Relaxed structures from a DFT study of MoO2Cl2 adsorbed on Mo(110) precovered with 6.2 O per nm²

They can include metastable forms and reference structures, such as a clean host or a free molecule. Learned potentials proposed many of the starting structures, and made any amorphous part.

A slab (Cl2Mo65O9), relaxed in rev-vdW-DF2 with the first 32 atoms held:
76
Lattice="10.9074 0 0 -3.6358 10.2836 0 0 0 22.5" pbc="T T F"
Mo 0 0 6
Mo 2.727 0 6
Mo 5.454 0 6
Mo 8.181 0 6
Mo -0.909 2.571 6
Mo 1.818 2.571 6
Mo 4.545 2.571 6
Mo 7.272 2.571 6
Mo -1.818 5.142 6
Mo 0.909 5.142 6
Mo 3.636 5.142 6
Mo 6.363 5.142 6
Mo -2.727 7.713 6
Mo 0 7.713 6
Mo 2.727 7.713 6
Mo 5.454 7.713 6
Mo 0.909 1.285 8.226
Mo 3.636 1.285 8.226
Mo 6.363 1.285 8.226
Mo 9.089 1.285 8.226
Mo 0 3.856 8.226
Mo 2.727 3.856 8.226
Mo 5.454 3.856 8.226
Mo 8.181 3.856 8.226
Mo -0.909 6.427 8.226
Mo 1.818 6.427 8.226
Mo 4.545 6.427 8.226
Mo 7.272 6.427 8.226
Mo -1.818 8.998 8.226
Mo 0.909 8.998 8.226
Mo 3.636 8.998 8.226
Mo 6.363 8.998 8.226
Mo 9.929 2.515 10.39
Mo 1.831 2.584 10.422
Mo 0.929 5.191 10.439
Mo -2.717 7.706 10.431
Mo 0.001 7.731 10.419
Mo 2.731 7.712 10.426
Mo 5.472 7.71 10.422
Mo 2.715 0.011 10.479
Mo 5.449 0.005 10.514
Mo 4.536 2.596 10.504
Mo 7.241 2.591 10.476
Mo 3.646 5.159 10.524
Mo 6.374 5.161 10.511
Mo 9.072 5.154 10.466
Mo 4.539 10.246 10.48
Mo 7.264 10.279 10.51
Mo -0.012 3.767 12.422
Mo 0.882 1.298 12.673
Mo 6.364 1.31 12.678
Mo 8.978 1.314 12.692
Mo 3.458 1.434 12.701
Mo 4.451 6.447 12.674
Mo 1.691 6.482 12.687
Mo 7.192 6.466 12.72
Mo -0.978 6.55 12.702
Mo 6.461 8.92 12.697
Mo -1.72 9.008 12.678
Mo 0.994 9.011 12.674
Mo 3.729 8.969 12.66
Mo 5.44 3.792 12.797
Mo 8.206 3.796 12.762
Mo 2.543 3.843 12.87
O 2.401 9.943 13.824
O 5.109 9.916 13.837
O -3.115 9.995 13.837
O -0.35 9.97 13.835
O 4.989 2.189 13.886
O 5.811 5.456 13.85
O 3.087 5.587 13.865
O 8.6 5.529 14.006
O 0.336 6.421 14.325
Mo -0.472 4.617 14.521
Cl 8.789 2.738 15.032
Cl 1.543 3.542 15.355

A slab (Cl2Mo65O9), relaxed in rev-vdW-DF2 with the first 32 atoms held:
76
Lattice="10.9074 0 0 -3.6358 10.2836 0 0 0 22.5" pbc="T T F"
Mo 0 0 6
Mo 2.727 0 6
Mo 5.454 0 6
Mo 8.181 0 6
Mo -0.909 2.571 6
Mo 1.818 2.571 6
Mo 4.545 2.571 6
Mo 7.272 2.571 6
Mo -1.818 5.142 6
Mo 0.909 5.142 6
Mo 3.636 5.142 6
Mo 6.363 5.142 6
Mo -2.727 7.713 6
Mo 0 7.713 6
Mo 2.727 7.713 6
Mo 5.454 7.713 6
Mo 0.909 1.285 8.226
Mo 3.636 1.285 8.226
Mo 6.363 1.285 8.226
Mo 9.089 1.285 8.226
Mo 0 3.856 8.226
Mo 2.727 3.856 8.226
Mo 5.454 3.856 8.226
Mo 8.181 3.856 8.226
Mo -0.909 6.427 8.226
Mo 1.818 6.427 8.226
Mo 4.545 6.427 8.226
Mo 7.272 6.427 8.226
Mo -1.818 8.998 8.226
Mo 0.909 8.998 8.226
Mo 3.636 8.998 8.226
Mo 6.363 8.998 8.226
Mo 9.944 2.507 10.401
Mo 1.862 2.56 10.42
Mo 0.942 5.194 10.43
Mo -0.007 7.742 10.438
Mo 5.489 7.693 10.424
Mo 5.439 0.016 10.512
Mo 4.544 2.588 10.502
Mo 7.231 2.584 10.458
Mo 3.662 5.14 10.515
Mo 6.377 5.142 10.491
Mo 9.076 5.144 10.462
Mo 2.75 7.72 10.455
Mo 8.175 7.7 10.478
Mo -3.62 10.266 10.499
Mo -0.908 10.278 10.486
Mo 4.54 10.259 10.46
Mo 0.064 3.748 12.406
Mo 9.049 1.337 12.632
Mo 3.715 8.928 12.576
Mo 6.431 1.237 12.686
Mo 0.903 1.299 12.677
Mo 3.531 1.372 12.702
Mo 8.225 3.845 12.734
Mo 1.732 6.427 12.679
Mo 4.506 6.422 12.683
Mo -0.883 6.48 12.693
Mo 0.968 8.959 12.676
Mo 6.34 8.998 12.68
Mo 2.613 3.792 12.837
Mo 5.511 3.776 12.787
Mo 7.244 6.451 12.772
Mo -1.73 8.952 12.777
O 10.423 0.376 13.794
O 3.127 5.529 13.848
O 2.432 9.842 13.806
O 5.061 2.169 13.881
O 5.828 5.446 13.879
O 7.695 8.118 13.889
O -0.372 9.944 13.865
O 8.655 5.51 14.018
O 0.381 6.348 14.334
Mo -0.456 4.554 14.517
Cl 8.724 2.711 14.975
Cl 1.546 3.435 15.331

A slab (Cl2Mo65O9), relaxed in rev-vdW-DF2 with the first 32 atoms held:
76
Lattice="10.9074 0 0 -3.6358 10.2836 0 0 0 22.5" pbc="T T F"
Mo 0 0 6
Mo 2.727 0 6
Mo 5.454 0 6
Mo 8.181 0 6
Mo -0.909 2.571 6
Mo 1.818 2.571 6
Mo 4.545 2.571 6
Mo 7.272 2.571 6
Mo -1.818 5.142 6
Mo 0.909 5.142 6
Mo 3.636 5.142 6
Mo 6.363 5.142 6
Mo -2.727 7.713 6
Mo 0 7.713 6
Mo 2.727 7.713 6
Mo 5.454 7.713 6
Mo 0.909 1.285 8.226
Mo 3.636 1.285 8.226
Mo 6.363 1.285 8.226
Mo 9.089 1.285 8.226
Mo 0 3.856 8.226
Mo 2.727 3.856 8.226
Mo 5.454 3.856 8.226
Mo 8.181 3.856 8.226
Mo -0.909 6.427 8.226
Mo 1.818 6.427 8.226
Mo 4.545 6.427 8.226
Mo 7.272 6.427 8.226
Mo -1.818 8.998 8.226
Mo 0.909 8.998 8.226
Mo 3.636 8.998 8.226
Mo 6.363 8.998 8.226
Mo 0.893 5.136 10.444
Mo 6.346 5.118 10.441
Mo 2.745 7.701 10.43
Mo -0.86 10.262 10.434
Mo 4.593 10.28 10.423
Mo -0.897 2.557 10.483
Mo 1.822 2.564 10.48
Mo 4.554 2.554 10.506
Mo 7.281 2.574 10.486
Mo 3.626 5.145 10.47
Mo 9.075 5.139 10.481
Mo 0.002 7.699 10.476
Mo 5.47 7.701 10.484
Mo 8.173 7.707 10.459
Mo -3.575 10.252 10.467
Mo 1.854 10.26 10.49
Mo 1.102 1.265 12.645
Mo -0.989 6.365 12.632
Mo 4.433 6.413 12.601
Mo 3.831 9.038 12.619
Mo 3.761 1.241 12.66
Mo 6.602 1.218 12.723
Mo 9.245 1.245 12.656
Mo -0.044 3.833 12.735
Mo 2.72 3.785 12.658
Mo 8.148 3.772 12.711
Mo 5.422 3.867 12.742
Mo 1.717 6.298 12.71
Mo 7.171 6.357 12.655
Mo 1.043 8.984 12.676
Mo 6.456 9.033 12.738
Mo -1.679 9.055 12.737
O 2.768 7.725 13.707
O 5.118 0.293 13.833
O 9.49 2.804 13.89
O 1.332 2.855 13.86
O 4.011 2.856 13.866
O 6.766 2.852 13.896
O 0.353 5.503 13.907
O 8.548 6.023 14.255
Cl 5.575 5.674 14.671
Mo 8.07 7.841 14.699
O -1.379 8.928 14.756
Cl 6.125 9.072 15.268

A slab (Cl2Mo65O9), relaxed in rev-vdW-DF2 with the first 32 atoms held:
76
Lattice="10.9074 0 0 -3.6358 10.2836 0 0 0 22.5" pbc="T T F"
Mo 0 0 6
Mo 2.727 0 6
Mo 5.454 0 6
Mo 8.181 0 6
Mo -0.909 2.571 6
Mo 1.818 2.571 6
Mo 4.545 2.571 6
Mo 7.272 2.571 6
Mo -1.818 5.142 6
Mo 0.909 5.142 6
Mo 3.636 5.142 6
Mo 6.363 5.142 6
Mo -2.727 7.713 6
Mo 0 7.713 6
Mo 2.727 7.713 6
Mo 5.454 7.713 6
Mo 0.909 1.285 8.226
Mo 3.636 1.285 8.226
Mo 6.363 1.285 8.226
Mo 9.089 1.285 8.226
Mo 0 3.856 8.226
Mo 2.727 3.856 8.226
Mo 5.454 3.856 8.226
Mo 8.181 3.856 8.226
Mo -0.909 6.427 8.226
Mo 1.818 6.427 8.226
Mo 4.545 6.427 8.226
Mo 7.272 6.427 8.226
Mo -1.818 8.998 8.226
Mo 0.909 8.998 8.226
Mo 3.636 8.998 8.226
Mo 6.363 8.998 8.226
Mo 9.941 2.512 10.395
Mo 1.842 2.574 10.414
Mo 7.24 2.579 10.446
Mo 0.939 5.185 10.431
Mo 0.001 7.734 10.44
Mo 5.474 7.711 10.443
Mo 5.434 0.017 10.509
Mo 4.532 2.595 10.506
Mo 3.663 5.131 10.49
Mo 6.363 5.14 10.47
Mo 9.067 5.134 10.464
Mo 2.77 7.701 10.486
Mo 8.172 7.706 10.494
Mo -3.622 10.278 10.485
Mo -0.916 10.28 10.484
Mo 4.537 10.262 10.47
Mo 0.012 3.751 12.424
Mo 9.019 1.359 12.643
Mo 1.761 6.41 12.649
Mo 3.646 8.963 12.605
Mo 0.838 1.28 12.665
Mo 6.39 1.254 12.687
Mo 3.452 1.376 12.698
Mo 5.456 3.822 12.7
Mo 7.301 6.435 12.69
Mo -0.808 6.489 12.679
Mo 0.957 8.965 12.678
Mo 6.337 9.013 12.71
Mo 8.127 3.893 12.75
Mo 4.636 6.422 12.755
Mo -1.758 8.969 12.797
Mo 2.604 3.732 12.857
O 10.38 0.404 13.832
O 5.028 2.193 13.843
O 3.993 4.887 13.84
O 2.358 9.881 13.833
O 4.913 8.069 13.896
O 7.715 8.068 13.869
O -0.389 9.942 13.864
O 8.664 5.556 13.991
O 0.475 6.382 14.311
Mo -0.435 4.604 14.517
Cl 8.714 2.787 14.985
Cl 1.655 3.669 15.342

A slab (Mo64O7), relaxed in rev-vdW-DF2 with the first 32 atoms held:
71
Lattice="10.9074 0 0 -3.6358 10.2836 0 0 0 22.5" pbc="T T F"
Mo 0 0 6
Mo 2.727 0 6
Mo 5.454 0 6
Mo 8.181 0 6
Mo -0.909 2.571 6
Mo 1.818 2.571 6
Mo 4.545 2.571 6
Mo 7.272 2.571 6
Mo -1.818 5.142 6
Mo 0.909 5.142 6
Mo 3.636 5.142 6
Mo 6.363 5.142 6
Mo -2.727 7.713 6
Mo 0 7.713 6
Mo 2.727 7.713 6
Mo 5.454 7.713 6
Mo 0.909 1.285 8.226
Mo 3.636 1.285 8.226
Mo 6.363 1.285 8.226
Mo 9.089 1.285 8.226
Mo 0 3.856 8.226
Mo 2.727 3.856 8.226
Mo 5.454 3.856 8.226
Mo 8.181 3.856 8.226
Mo -0.909 6.427 8.226
Mo 1.818 6.427 8.226
Mo 4.545 6.427 8.226
Mo 7.272 6.427 8.226
Mo -1.818 8.998 8.226
Mo 0.909 8.998 8.226
Mo 3.636 8.998 8.226
Mo 6.363 8.998 8.226
Mo 1.806 2.574 10.439
Mo -2.718 7.721 10.417
Mo -0.02 7.715 10.427
Mo 2.72 7.701 10.442
Mo 5.466 7.707 10.435
Mo 2.717 0.002 10.494
Mo 4.538 2.577 10.491
Mo 7.25 2.599 10.462
Mo 9.983 2.577 10.464
Mo 0.913 5.134 10.463
Mo 3.653 5.139 10.503
Mo 6.355 5.178 10.46
Mo 9.077 5.158 10.463
Mo 1.812 10.28 10.505
Mo 4.543 10.269 10.486
Mo 7.272 10.276 10.502
Mo 8.207 3.78 12.587
Mo -0.043 3.85 12.604
Mo -0.921 6.449 12.575
Mo 1.74 6.521 12.597
Mo 7.262 6.452 12.649
Mo 6.343 1.304 12.69
Mo 8.935 1.32 12.673
Mo 0.856 1.371 12.677
Mo 3.459 1.401 12.711
Mo 2.599 3.917 12.687
Mo 4.51 6.461 12.686
Mo 6.477 8.946 12.695
Mo -1.716 8.967 12.693
Mo 1.02 9.005 12.696
Mo 3.748 8.979 12.676
Mo 5.431 3.783 12.782
O 5.962 5.42 13.818
O 3.054 5.537 13.819
O -3.084 10.037 13.81
O -0.366 9.965 13.84
O 5.136 9.971 13.842
O 4.967 2.205 13.89
O 2.415 9.94 13.857
